Relaxed structures from a DFT study of these cases:
- tetrakis(dimethylamido)zirconium adsorbed on a full inhibitor layer of bis(dimethylamino)dimethylsilane (bound by SiMe2(NMe2)2 → SiC4H12N* + C2H6N*; 1.1 per nm²) on bare TiN(100)
- the reaction [C4H12NSi]* + Zr(NMe2)4 → NMe2* + [C4H12NSi]Zr(NMe2)3* (Zr(NMe2)4 = tetrakis(dimethylamido)zirconium) at a full inhibitor layer of bis(dimethylamino)dimethylsilane (bound by SiMe2(NMe2)2 → SiC4H12N* + C2H6N*; 1.1 per nm²) on bare TiN(100)
- tetrakis(dimethylamido)zirconium adsorbed on a full inhibitor layer of bis(dimethylamino)dimethylsilane (bound by SiMe2(NMe2)2 → SiC4H12N* + C2H6N*; 1.1 per nm²), less one molecule per cell, on bare TiN(100)
- the reaction Zr(NMe2)4 → C8H23N4Zr* + H* (by C-H scission, on the surface's metal atoms; Zr(NMe2)4 = tetrakis(dimethylamido)zirconium) at a full inhibitor layer of bis(dimethylamino)dimethylsilane (bound by SiMe2(NMe2)2 → SiC4H12N* + C2H6N*; 1.1 per nm²), less one molecule per cell, on bare TiN(100)

They can include metastable forms and reference structures, such as a clean host or a free molecule. Learned potentials proposed many of the starting structures, and made any amorphous part.

A slab (C14H42N86SiTi80Zr), relaxed in r2SCAN+rVV10 with the first 80 atoms held:
224
Lattice="13.3585 0 0 0 13.3585 0 0 0 25" pbc="T T F"
N 0 0 6
N 6.679 0 6
Ti 4.676 0.668 6
Ti 11.355 0.668 6
N 2.672 1.336 6
N 9.351 1.336 6
Ti 0.668 2.004 6
Ti 7.347 2.004 6
N 5.343 2.672 6
N 12.023 2.672 6
Ti 3.34 3.34 6
Ti 10.019 3.34 6
N 1.336 4.008 6
N 8.015 4.008 6
Ti 6.011 4.676 6
Ti 12.691 4.676 6
N 4.008 5.343 6
N 10.687 5.343 6
Ti 2.004 6.011 6
Ti 8.683 6.011 6
N 0 6.679 6
N 6.679 6.679 6
Ti 4.676 7.347 6
Ti 11.355 7.347 6
N 2.672 8.015 6
N 9.351 8.015 6
Ti 0.668 8.683 6
Ti 7.347 8.683 6
N 5.343 9.351 6
N 12.023 9.351 6
Ti 3.34 10.019 6
Ti 10.019 10.019 6
N 1.336 10.687 6
N 8.015 10.687 6
Ti 6.011 11.355 6
Ti 12.691 11.355 6
N 4.008 12.023 6
N 10.687 12.023 6
Ti 2.004 12.691 6
Ti 8.683 12.691 6
Ti 0 0 8.112
Ti 6.679 0 8.112
N 4.676 0.668 8.112
N 11.355 0.668 8.112
Ti 2.672 1.336 8.112
Ti 9.351 1.336 8.112
N 0.668 2.004 8.112
N 7.347 2.004 8.112
Ti 5.343 2.672 8.112
Ti 12.023 2.672 8.112
N 3.34 3.34 8.112
N 10.019 3.34 8.112
Ti 1.336 4.008 8.112
Ti 8.015 4.008 8.112
N 6.011 4.676 8.112
N 12.691 4.676 8.112
Ti 4.008 5.343 8.112
Ti 10.687 5.343 8.112
N 2.004 6.011 8.112
N 8.683 6.011 8.112
Ti 0 6.679 8.112
Ti 6.679 6.679 8.112
N 4.676 7.347 8.112
N 11.355 7.347 8.112
Ti 2.672 8.015 8.112
Ti 9.351 8.015 8.112
N 0.668 8.683 8.112
N 7.347 8.683 8.112
Ti 5.343 9.351 8.112
Ti 12.023 9.351 8.112
N 3.34 10.019 8.112
N 10.019 10.019 8.112
Ti 1.336 10.687 8.112
Ti 8.015 10.687 8.112
N 6.011 11.355 8.112
N 12.691 11.355 8.112
Ti 4.008 12.023 8.112
Ti 10.687 12.023 8.112
N 2.004 12.691 8.112
N 8.683 12.691 8.112
N 6.683 0.005 10.247
Ti 4.699 0.661 10.237
Ti 11.363 0.689 10.218
N 2.68 1.34 10.235
N 9.356 1.342 10.236
Ti 0.657 2.014 10.216
Ti 7.353 2.023 10.243
N 5.348 2.67 10.244
N 12.024 2.678 10.249
Ti 10.032 3.349 10.232
Ti 3.359 3.364 10.223
N 1.327 4.012 10.248
N 8.018 4.009 10.249
Ti 6.002 4.673 10.23
N 4.006 5.349 10.232
N 10.682 5.345 10.215
Ti 2.004 6.005 10.23
Ti 8.692 5.984 10.212
N 6.676 6.681 10.232
Ti 4.659 7.335 10.212
Ti 11.372 7.326 10.236
N 2.664 8.014 10.238
N 9.34 8.016 10.23
Ti 0.652 8.654 10.235
Ti 7.299 8.704 10.215
N 12.021 9.346 10.235
Ti 3.382 10.011 10.227
Ti 10.024 10.015 10.21
N 1.341 10.673 10.238
N 8.015 10.687 10.234
Ti 6.002 11.355 10.237
Ti 12.689 11.353 10.205
N 4.01 12.023 10.234
N 10.683 12.028 10.237
Ti 2.012 12.685 10.22
Ti 8.659 12.698 10.234
N 0.001 13.355 10.229
Ti 12.663 4.689 10.332
N 0.002 6.67 10.265
N 5.339 9.347 10.257
Ti 2.594 1.35 12.208
Ti 9.372 1.351 12.226
Ti 5.365 2.77 12.244
Ti 1.375 4.014 12.236
Ti 6.67 6.669 12.215
Ti 2.673 8.022 12.228
Ti 9.342 8.044 12.208
Ti 12.018 9.358 12.225
Ti 1.31 10.685 12.217
Ti 8.016 10.676 12.22
Ti 3.97 11.933 12.234
Ti 10.681 12.023 12.224
Ti 0.003 13.329 12.215
N 0.687 1.992 12.339
N 10.027 3.316 12.324
Ti 10.597 5.366 12.28
N 2.005 6.015 12.344
N 8.644 6.062 12.256
N 4.665 7.339 12.304
N 6.013 11.359 12.343
Ti 6.804 13.341 12.319
N 11.364 0.647 12.366
N 7.359 2.019 12.39
Ti 12.069 2.625 12.376
N 3.336 3.331 12.364
Ti 8.039 4.011 12.44
N 6.024 4.686 12.368
Ti 4 5.359 12.436
Ti 0 6.684 12.409
N 11.328 7.366 12.373
N 0.665 8.693 12.385
N 7.347 8.685 12.361
N 3.33 10.014 12.367
N 10.018 10.019 12.386
N 12.688 11.349 12.382
N 2 12.684 12.38
N 8.71 12.685 12.4
N 12.662 4.675 12.503
Ti 5.361 9.325 12.554
N 4.659 0.672 12.666
H 4.051 5.34 14.212
Si 4.884 0.535 14.384
C 8.678 4.509 14.543
N 9.958 5.275 14.533
H 9.012 7.176 14.496
N 5.291 9.15 14.526
N 6.585 0.039 14.647
N 12.264 2.604 14.627
N 0.022 6.515 14.663
H 3.193 9.089 14.669
H 3.889 11.566 14.718
Zr 11.987 4.794 14.804
H 2.154 6.312 14.839
H 6.166 11.322 14.847
H 0.166 0.921 14.94
H 7.337 2.007 14.875
H 10.177 2.409 14.867
H 1.006 2.469 14.853
H 5.116 3.03 14.879
H 12.301 8.319 14.884
H 7.363 9.125 14.894
H 11.081 0.897 15.021
H 1.279 4.831 15.011
H 7.905 5.14 15.004
H 8.514 0.71 15.122
C 9.767 6.616 15.079
H 10.693 7.197 15.065
H 7.868 11.787 15.06
H 2.743 12.859 15.111
C 0.091 1.99 15.209
H 3.526 2.417 15.238
H 8.778 3.632 15.196
C 1.221 5.914 15.245
C 4.082 8.722 15.196
C 3.796 12.572 15.152
C 7.475 1.013 15.291
C 11.1 1.972 15.253
C 4.587 2.152 15.272
H 4.023 7.622 15.258
C 13.141 7.788 15.341
H 0.66 8.443 15.258
C 6.428 8.781 15.34
C 6.829 12.082 15.256
H 6.504 7.685 15.469
H 9.388 6.585 16.107
H 4.029 9.114 16.225
H 4.081 12.455 16.203
H 0.065 2.045 16.306
H 4.878 2.058 16.324
H 11.109 2.094 16.345
H 1.23 6.019 16.336
H 6.7 12.124 16.347
H 7.307 1.044 16.376
H 12.918 7.642 16.408
H 6.353 9.21 16.353
N 11.843 4.672 16.901
H 9.74 4.756 17.045
H 0.527 4.224 17.237
C 10.622 4.691 17.683
C 12.954 4.377 17.785
H 10.524 3.773 18.284
H 12.767 3.462 18.371
H 10.599 5.532 18.394
H 13.129 5.186 18.513
